Relaxed structures from a DFT study of the aqueous cleavage of the Zr-N bond of Zr(OH)3-NH2 (a cluster model of the oxidised surface of a nitride of Zr) by HF with H3O⁺; 3 further explicit waters, its parts already together

They can include metastable forms and fragments. Learned potentials proposed many of the starting structures.

The reactants' complex (1 F, 15 H, 1 N, 7 O and 1 Zr atoms, charge +1, singlet), relaxed in B3LYP-D4 in a continuum of water:
25
pbc="F F F"
O -0.299 -2.97 -0.514
Zr -0.818 -1.105 -0.221
O -2.7 -1.119 -0.708
O -0.913 1.05 0.282
N -1.46 -1.459 1.994
F 0.777 2.811 -0.036
O 2.44 1.379 1.319
O 1.136 1.905 -2.431
O 0.063 -0.415 -2.123
O 1.178 -0.815 0.75
H 0.45 -3.578 -0.461
H -3.62 -0.832 -0.676
H 1.855 2.033 0.841
H -2.096 -2.257 2.084
H -1.952 -0.649 2.383
H -0.213 1.8 0.168
H -0.664 -1.643 2.611
H 1.025 2.346 -1.54
H 2.395 1.622 2.257
H -1.79 1.463 0.295
H 0.655 2.461 -3.062
H 0.576 -1.047 -2.651
H 0.473 0.512 -2.266
H 1.832 -1.529 0.696
H 1.669 0.035 1.01

The products' complex (1 F, 15 H, 1 N, 7 O and 1 Zr atoms, charge +1, singlet), relaxed in B3LYP-D4 in a continuum of water:
25
pbc="F F F"
O 2.074 0.267 0.256
Zr 0.105 0.769 0.143
O -0.549 -0.977 -0.567
O 0.397 1.254 -2.132
N 2.229 -2.302 1.271
F 0.409 2.759 0.271
O 0.029 -2.004 2.997
O -2.174 1.126 -3.059
O -0.456 0.5 2.075
O -2.066 1.488 -0.355
H 2.773 0.874 0.537
H -1.039 -1.333 -1.319
H 1.418 -2.318 1.936
H 2.085 -2.997 0.531
H 2.281 -1.336 0.849
H -0.456 1.219 -2.63
H 3.098 -2.52 1.77
H -2.537 1.81 -3.643
H -0.741 -2.554 2.785
H 0.793 2.115 -2.34
H -2.512 0.283 -3.403
H -0.213 -1.089 2.692
H -0.38 1.17 2.77
H -2.292 2.401 -0.117
H -2.275 1.394 -1.317

An intermediate (1 F, 15 H, 1 N, 7 O and 1 Zr atoms, charge +1, singlet), relaxed in B3LYP-D4 in a continuum of water:
25
pbc="F F F"
O -1.126 0.935 0.035
Zr -0.6 -0.886 1.283
O 0.983 -1.017 -0.31
O 0.76 0.145 2.38
N -1.745 -1.985 -0.504
F -0.213 -2.722 1.921
O 0.513 -0.149 -2.778
O -2.297 -0.561 2.179
O 2.599 0.97 0.598
O 0.899 2.125 -1.211
H -1.761 1.566 0.406
H 1.753 -0.433 -0.098
H 0.524 0.715 3.126
H -2.175 -1.326 -1.16
H -2.502 -2.574 -0.145
H -0.413 1.46 -0.431
H -0.411 -0.225 -3.064
H 0.607 0.774 -2.457
H -1.141 -2.598 -1.061
H 0.758 -0.806 -1.263
H -3.18 -0.172 2.207
H 3.53 0.993 0.864
H 2.063 0.797 1.415
H 1.64 1.887 -0.603
H 0.935 3.086 -1.33
